Relaxed structures from a DFT study of La in place of Hf paired with a vacancy of O at the 180° domain wall on (010) in polar orthorhombic (Pca21) HfO2

They can include metastable forms and reference structures, such as a clean host or a free molecule. Learned potentials proposed many of the starting structures, and made any amorphous part.

The defect with the wall at one place (Hf71LaO143, charge +1), relaxed in r2SCAN+rVV10:
215
Lattice="5.0433 5.2312 0 -5.0433 5.2312 0 -0.0006 0.0002 45.3435" pbc="T T T"
O -1.237 4.063 0.008
O 3.807 4.063 0.008
O -3.765 6.289 0
O 1.278 6.289 0
Hf 0.091 2.523 1.201
Hf -2.42 5.318 1.205
Hf 2.623 5.318 1.205
Hf 0.091 7.754 1.201
O -0.701 0.731 2.226
O 1.825 1.899 2.22
O -0.701 5.962 2.226
O 1.825 7.13 2.22
O -0.768 3.377 2.822
O -3.292 4.483 2.822
O 1.751 4.483 2.822
O -0.768 8.608 2.822
Hf -2.506 2.776 3.862
Hf 2.538 2.776 3.862
Hf 0.017 5.085 3.866
Hf 0.017 10.316 3.866
O -1.235 1.419 4.853
O -3.757 6.448 4.852
O 1.286 6.448 4.852
O -1.235 6.65 4.853
O 1.295 3.84 5.234
O -1.227 4.028 5.234
O 3.816 4.028 5.234
O 1.295 9.071 5.233
Hf 0.029 2.464 6.199
Hf -2.492 5.409 6.197
Hf 2.551 5.409 6.197
Hf 0.029 7.695 6.199
O -0.668 0.707 7.192
O 1.855 1.939 7.191
O -0.668 5.938 7.192
O 1.855 7.17 7.192
O -0.663 3.32 7.912
O -3.187 4.561 7.911
O 1.857 4.561 7.911
O -0.664 8.551 7.912
Hf -2.496 2.805 8.873
Hf 2.547 2.805 8.871
Hf 0.026 5.08 8.874
Hf 0.026 10.31 8.874
O -1.241 1.409 9.853
O -3.764 6.481 9.851
O 1.28 6.481 9.853
O -1.242 6.639 9.851
O 1.295 3.863 10.261
O -1.228 4.028 10.261
O 3.816 4.027 10.262
O 1.295 9.093 10.262
Hf 0.026 2.471 11.197
Hf -2.497 5.425 11.194
Hf 2.546 5.423 11.195
Hf 0.022 7.701 11.196
O -0.669 0.72 12.202
O 1.858 1.951 12.198
O -0.67 5.95 12.2
O 1.85 7.176 12.203
O -0.649 3.33 12.921
O -3.176 4.574 12.921
O 1.875 4.577 12.927
O -0.648 8.553 12.926
Hf -2.485 2.82 13.864
Hf 2.56 2.81 13.876
Hf 0.044 5.097 13.872
Hf 0.038 10.32 13.87
O -1.237 1.43 14.867
O -3.759 6.48 14.857
O 1.292 6.492 14.886
O -1.233 6.655 14.878
O 1.31 3.867 15.266
O -1.212 4.055 15.255
O 3.833 4.051 15.269
O 1.315 9.088 15.276
Hf 0.017 2.501 16.195
Hf -2.495 5.417 16.199
Hf 2.563 5.437 16.19
Hf 0.034 7.721 16.22
O -0.71 0.772 17.24
O 1.803 1.922 17.201
O -0.728 5.993 17.258
O 1.796 7.127 17.326
O -0.671 3.365 17.903
O -3.176 4.548 17.929
O 1.885 4.559 17.896
O -0.625 8.582 17.915
Hf 2.579 2.773 18.819
Hf 0.144 5.143 18.846
Hf -2.448 2.82 18.937
Hf -4.935 5.187 18.862
O -3.664 6.464 19.881
O -1.166 1.545 20.047
O -1.226 6.697 19.974
O 1.307 3.726 20.142
O 3.856 4.165 20.127
O 1.284 6.511 20.126
O -1.173 4.204 20.164
O -3.704 3.908 20.38
Hf -2.405 5.484 21.173
Hf 2.547 5.244 21.273
Hf -0.115 7.911 21.276
Hf -0.096 2.79 21.411
O 0.975 4.618 22.373
O 1.295 1.575 22.502
O 3.489 3.696 22.497
O -1.16 6.401 22.6
O 3.491 6.465 22.618
O -1.448 3.799 22.66
O 1.029 8.132 22.855
La 0.036 10.348 23.867
Hf -0.099 5.144 23.991
Hf -2.417 7.679 24.015
Hf 2.594 7.744 24.085
O 1.098 3.566 24.849
O 1.403 6.167 24.949
O 3.626 3.914 25.154
O -1.338 4.008 25.159
O -1.13 6.587 25.235
O 1.284 8.793 25.321
O -1.239 1.364 25.425
O -3.617 6.386 25.365
Hf 0.022 2.664 26.42
Hf 2.483 5.089 26.42
Hf -2.602 4.98 26.516
Hf -0.141 7.924 26.519
O 0.715 4.487 27.306
O -1.721 3.284 27.493
O -1.849 8.543 27.465
O 0.677 9.693 27.476
O -1.694 5.965 28.029
O 0.846 7.01 27.991
O 0.787 1.818 28.084
O 3.287 5.898 28.084
Hf 0.027 5.317 29.081
Hf -2.512 7.626 29.147
Hf 2.557 7.628 29.12
Hf -0.001 0.118 29.154
O 1.249 3.778 30.042
O -1.258 3.981 30.078
O 3.775 3.966 30.085
O 1.258 8.994 30.065
O 1.267 6.385 30.428
O -1.232 6.561 30.44
O -1.248 1.351 30.473
O -3.763 6.404 30.478
Hf 0.006 2.743 31.462
Hf -2.511 5.005 31.46
Hf 2.518 5.016 31.46
Hf 0.005 7.957 31.451
O -1.822 3.249 32.415
O 0.698 4.496 32.408
O -1.834 8.474 32.403
O 0.696 9.722 32.409
O 0.708 1.874 33.135
O -1.805 5.877 33.127
O 3.233 5.871 33.131
O 0.722 7.097 33.122
Hf 0.02 0.119 34.13
Hf 0.02 5.354 34.135
Hf -2.504 7.63 34.133
Hf 2.542 7.628 34.136
O 1.272 3.796 35.07
O -1.25 3.96 35.071
O 3.793 3.958 35.069
O 1.272 9.024 35.071
O -1.237 1.34 35.48
O -3.759 6.412 35.479
O 1.283 6.413 35.479
O -1.236 6.573 35.477
Hf 0.018 2.742 36.455
Hf -2.504 5.017 36.457
Hf 2.54 5.016 36.457
Hf 0.017 7.974 36.455
O -1.812 3.261 37.421
O -4.336 4.501 37.42
O 0.708 4.501 37.42
O -1.813 8.492 37.42
O 0.71 1.883 38.139
O -1.812 5.883 38.139
O 3.23 5.882 38.14
O 0.71 7.115 38.139
Hf 0.013 0.126 39.13
Hf 0.014 5.357 39.129
Hf -2.509 7.644 39.131
Hf 2.534 7.643 39.131
O 1.271 3.793 40.098
O -1.252 3.981 40.098
O 3.791 3.981 40.098
O 1.271 9.025 40.098
O -1.244 1.373 40.479
O -3.767 6.402 40.479
O 1.276 6.402 40.479
O -1.244 6.604 40.479
Hf 0.026 2.736 41.462
Hf -2.495 5.045 41.467
Hf 2.548 5.045 41.467
Hf 0.026 7.967 41.462
O -1.707 3.339 42.51
O -4.231 4.442 42.511
O 0.812 4.442 42.511
O -1.707 8.57 42.51
O 0.741 1.859 43.105
O -1.784 5.922 43.111
O 3.259 5.922 43.111
O 0.741 7.09 43.105
Hf -0.051 0.067 44.128
Hf -0.051 5.298 44.128
Hf -2.583 7.734 44.123
Hf 2.46 7.734 44.123
O -1.24 1.533 45.332
O 1.281 3.758 45.326
O -1.24 6.764 45.331
O 1.281 8.989 45.326
